Relaxed structures from a DFT study of perovskite CaTiO3 with 1 Al for Ti and 1 interstitial H in 8 formula units; lowest arrangement found, stress-free

They can include metastable forms, forms that only their symmetry keeps from distorting, and reference structures, such as a clean host or a free molecule. Many lattices were held, and may come from another functional. Learned potentials proposed many of the starting structures, and made any amorphous part.

A crystal, started in the perovskite structure (1 Al, 8 Ca, 1 H, 24 O and 7 Ti atoms), loosely relaxed in PBEsol with the lattice free:
41
Lattice="7.6505 -0.0065 -0.0934 -0.0065 7.579 0.004 -0.0932 0.004 7.5843" pbc="T T T"
Ca 3.605 3.796 0.047
O 1.556 5.428 -0.017
Ca 7.545 3.788 0.107
O 5.494 3.802 1.396
O 3.806 1.583 1.504
O 3.792 6.011 1.502
O 1.533 0.016 1.707
Ti 1.917 5.701 1.845
Ti 5.752 5.687 1.797
Ti 1.948 1.909 1.872
Ti 5.74 1.929 1.886
O 2.269 3.81 2.051
O 7.616 5.378 2.1
O 5.955 0.016 2.178
O -0.03 2.226 2.231
Ca 3.918 7.521 3.444
Ca 0.217 0.013 3.651
O 5.318 2.241 3.712
O 5.346 5.391 3.692
O 2.269 1.646 3.819
O 2.184 5.963 3.757
Ca 7.457 3.843 3.854
Ca 3.591 3.889 3.935
H 3.61 1.807 4.975
O 7.55 5.982 5.238
O 5.281 0.03 5.339
O -0.054 1.619 5.329
O 1.619 3.795 5.371
Ti 5.834 1.894 5.631
Ti 5.696 5.735 5.587
Al 1.732 1.932 5.706
Ti 1.862 5.724 5.676
O 6.009 3.793 5.827
O 3.695 2.151 5.911
O 1.994 0.035 5.998
O 3.742 5.423 5.965
Ca 3.936 0.018 7.344
Ca 0.095 0.019 7.429
O 5.964 1.592 7.474
O 5.962 6.042 7.487
O 1.488 2.185 7.564

A crystal, started in the perovskite structure (1 Al, 8 Ca, 1 H, 24 O and 7 Ti atoms), relaxed in PBEsol with the lattice free:
41
Lattice="7.6186 0.0023 0.0084 0.0023 7.6065 0.0842 0.0084 0.0842 7.5877" pbc="T T T"
Ca 0.057 0.211 0.142
O 2.241 5.418 0.064
Ca 0.047 3.919 0.244
O 5.379 0.024 1.593
O 7.621 5.938 1.579
O 3.81 2.313 1.687
O 2.221 7.622 1.687
Ti 1.958 1.933 1.925
Ti 1.911 5.711 1.933
Ti 5.73 5.716 1.925
Ti 5.732 1.912 2.011
O 7.593 1.553 2.17
O 1.576 3.829 2.228
O 6.036 3.822 2.272
O 3.812 5.491 2.31
Ca 3.786 7.437 3.581
Ca 3.782 3.693 3.724
O 2.258 1.657 3.842
O 1.605 6.037 3.842
O 5.299 1.626 3.864
O 6.05 6.071 3.857
Ca 0.082 0.167 4.018
Ca 0.043 4.107 3.959
H 3.892 1.577 5.069
O 0.044 2.218 5.32
O 5.418 3.863 5.422
O 2.204 3.864 5.46
O 3.83 6.147 5.519
Al 1.849 1.993 5.733
Ti 1.924 5.789 5.745
Ti 5.752 5.835 5.742
Ti 5.911 2.061 5.769
O 1.589 0.084 5.969
O 6.053 0.092 6.015
O 3.756 1.725 6.042
O 7.62 5.421 5.99
Ca 3.793 3.769 7.386
Ca 3.806 7.472 7.544
O 1.605 2.266 7.602
O 6.031 2.31 7.609
O 5.392 5.48 7.652

A crystal, started in the perovskite structure (1 Al, 8 Ca, 1 H, 24 O and 7 Ti atoms), relaxed in r2SCAN+rVV10 with the lattice free:
41
Lattice="7.6274 0.0021 0.0049 0.0021 7.6106 0.0741 0.0048 0.0741 7.5948" pbc="T T T"
Ca 0.055 0.2 0.132
O 2.236 5.426 0.055
Ca 0.047 3.917 0.225
O 5.398 0.023 1.59
O 0.006 5.936 1.573
O 3.817 2.299 1.69
O 2.221 7.624 1.683
Ti 1.949 1.93 1.926
Ti 1.911 5.714 1.927
Ti 5.736 5.713 1.921
Ti 5.733 1.911 1.996
O 7.609 1.561 2.161
O 1.591 3.828 2.221
O 6.042 3.821 2.263
O 3.82 5.492 2.292
Ca 3.796 7.443 3.581
Ca 3.78 3.698 3.728
O 2.25 1.658 3.85
O 1.615 6.031 3.837
O 6.048 6.07 3.849
O 5.331 1.622 3.857
Ca 0.078 0.159 4.009
Ca 0.046 4.086 3.954
H 3.86 1.571 5.082
O 0.041 2.206 5.342
O 5.429 3.858 5.418
O 2.19 3.855 5.466
O 3.831 6.132 5.514
Al 1.842 1.988 5.74
Ti 1.923 5.786 5.743
Ti 5.752 5.821 5.738
Ti 5.911 2.045 5.761
O 1.6 0.081 5.97
O 6.042 0.085 6.019
O 3.751 1.73 6.036
O 7.626 5.43 5.981
Ca 3.793 3.764 7.402
Ca 3.808 7.482 7.543
O 1.615 2.252 7.603
O 6.024 2.303 7.607
O 5.406 5.472 7.648

A crystal, started in the perovskite structure (1 Al, 8 Ca, 1 H, 24 O and 7 Ti atoms), relaxed in LDA with the lattice free:
41
Lattice="7.5372 0.0015 0.0077 0.0016 7.5332 0.0909 0.0076 0.0909 7.5138" pbc="T T T"
Ca 0.05 0.22 0.146
O 2.233 5.355 0.067
Ca 0.04 3.888 0.256
O 0.006 5.884 1.543
O 5.319 0.027 1.566
O 3.775 2.304 1.676
O 2.21 7.551 1.666
Ti 1.918 1.914 1.912
Ti 1.884 5.661 1.92
Ti 5.665 5.659 1.922
Ti 5.656 1.897 1.983
O 7.52 1.528 2.153
O 1.554 3.793 2.223
O 5.988 3.786 2.262
O 3.776 5.434 2.301
Ca 3.743 7.366 3.543
Ca 3.736 3.648 3.684
O 2.244 1.634 3.812
O 5.233 1.606 3.833
O 1.581 5.995 3.808
O 5.999 6.026 3.819
Ca 0.041 4.081 3.935
Ca 0.076 0.176 3.995
H 3.85 1.556 5.01
O 0.044 2.207 5.263
O 2.187 3.832 5.401
O 5.352 3.837 5.361
O 3.79 6.108 5.462
Al 1.831 1.979 5.68
Ti 5.841 2.039 5.709
Ti 1.9 5.738 5.699
Ti 5.68 5.774 5.696
O 1.568 0.092 5.923
O 7.541 5.367 5.941
O 5.995 0.1 5.965
O 3.72 1.712 5.987
Ca 3.75 3.725 7.31
O 1.585 2.264 7.53
O 5.967 2.306 7.542
Ca 3.765 7.398 7.47
O 5.326 5.423 7.579
